Relaxed structures from a DFT study of gaseous GaF2; name: gallium difluoride

They can include metastable forms and fragments. An ion may have rearranged or come apart. Learned potentials proposed many of the starting structures.

The cation of GaF2 (2 F and 1 Ga atoms, charge +1, singlet), relaxed in ωB97X-D3(BJ):
3
pbc="F F F"
Ga 0 0 0
F 0.963 -1.06 -0.848
F -0.963 1.061 0.848

The anion of GaF2 (2 F and 1 Ga atoms, charge -1, singlet), relaxed in ωB97X-D3(BJ):
3
pbc="F F F"
Ga -0.45 0.171 -0.671
F 1.026 -0.959 -0.424
F -0.576 0.788 1.095
